Relaxed structures: Rh(001) on TiO2(101) (rutile structure)

The metal film is strained to fit the substrate, and the learned potential PET-MAD placed it. DFT then relaxed the substrate's upper half and the film's two nearest planes, with the rest of the film rigid.

The substrate's slab alone (48 O and 24 Ti atoms), relaxed in r2SCAN+rVV10:
72
Lattice="-5.4516 0 0 0 -13.75 0 0 0 27.2687" pbc="T T F"
O -4.374 -10.49 5.5
O -1.648 -10.135 5.5
O -4.374 -5.907 5.5
O -1.648 -5.551 5.5
O -4.374 -1.323 5.5
O -1.648 -0.968 5.5
Ti -0.374 -11.217 6.308
Ti -3.099 -9.409 6.308
Ti -0.374 -6.633 6.308
Ti -3.099 -4.825 6.308
Ti -0.374 -2.05 6.308
Ti -3.099 -0.242 6.308
O -4.751 -12.844 6.947
O -2.025 -12.364 6.947
O -4.751 -8.261 6.947
O -2.025 -7.781 6.947
O -4.751 -3.677 6.947
O -2.025 -3.198 6.947
O -0.508 -10.54 7.987
O -3.234 -10.084 7.987
O -0.508 -5.957 7.987
O -3.234 -5.501 7.987
O -0.508 -1.374 7.987
O -3.234 -0.918 7.987
Ti -4.836 -13.593 8.648
Ti -2.11 -11.615 8.649
Ti -4.836 -9.01 8.648
Ti -2.11 -7.032 8.649
Ti -4.836 -4.426 8.648
Ti -2.11 -2.449 8.649
O -0.896 -12.853 9.462
O -3.622 -12.355 9.462
O -0.896 -8.27 9.462
O -3.622 -7.772 9.462
O -0.896 -3.686 9.462
O -3.622 -3.189 9.462
O -2.087 -10.569 10.417
O -4.813 -10.056 10.417
O -2.087 -5.986 10.417
O -4.813 -5.472 10.417
O -2.087 -1.403 10.417
O -4.813 -0.889 10.417
Ti -3.609 -11.301 11.237
Ti -0.883 -9.324 11.237
Ti -3.609 -6.717 11.237
Ti -0.883 -4.74 11.237
Ti -3.609 -2.134 11.237
Ti -0.883 -0.157 11.237
O -2.482 -12.833 11.9
O -5.208 -12.375 11.9
O -2.482 -8.25 11.9
O -5.208 -7.791 11.9
O -2.482 -3.667 11.9
O -5.208 -3.208 11.9
O -3.692 -10.552 12.939
O -0.966 -10.073 12.939
O -3.692 -5.969 12.939
O -0.966 -5.489 12.939
O -3.692 -1.385 12.939
O -0.966 -0.906 12.939
Ti -2.616 -13.508 13.58
Ti -5.341 -11.7 13.58
Ti -2.616 -8.925 13.58
Ti -5.341 -7.117 13.58
Ti -2.616 -4.341 13.58
Ti -5.341 -2.533 13.58
O -4.068 -12.782 14.387
O -1.342 -12.426 14.387
O -4.068 -8.198 14.387
O -1.342 -7.843 14.387
O -4.068 -3.615 14.387
O -1.342 -3.26 14.387

The strained film alone (40 Rh atoms), relaxed in r2SCAN+rVV10:
40
Lattice="-5.4516 0 0 0 -13.75 0 0 0 27.2687" pbc="T T F"
Rh -3.065 -11.177 16.607
Rh -0.34 -11.177 16.607
Rh -3.065 -8.427 16.607
Rh -0.34 -8.427 16.607
Rh -3.065 -5.677 16.607
Rh -0.34 -5.677 16.607
Rh -3.065 -2.927 16.607
Rh -0.34 -2.927 16.607
Rh -3.065 -0.177 16.607
Rh -0.34 -0.177 16.607
Rh -4.433 -12.55 18.38
Rh -1.707 -12.55 18.38
Rh -4.433 -9.8 18.38
Rh -1.707 -9.8 18.38
Rh -4.433 -7.05 18.38
Rh -1.707 -7.05 18.38
Rh -4.433 -4.3 18.38
Rh -1.707 -4.3 18.38
Rh -4.433 -1.55 18.38
Rh -1.707 -1.55 18.38
Rh -3.071 -11.175 20.235
Rh -0.345 -11.175 20.235
Rh -3.071 -8.425 20.235
Rh -0.345 -8.425 20.235
Rh -3.071 -5.675 20.235
Rh -0.345 -5.675 20.235
Rh -3.071 -2.925 20.235
Rh -0.345 -2.925 20.235
Rh -3.071 -0.175 20.235
Rh -0.345 -0.175 20.235
Rh -4.434 -12.55 22.129
Rh -1.708 -12.55 22.129
Rh -4.434 -9.8 22.129
Rh -1.708 -9.8 22.129
Rh -4.434 -7.05 22.129
Rh -1.708 -7.05 22.129
Rh -4.434 -4.3 22.129
Rh -1.708 -4.3 22.129
Rh -4.434 -1.55 22.129
Rh -1.708 -1.55 22.129
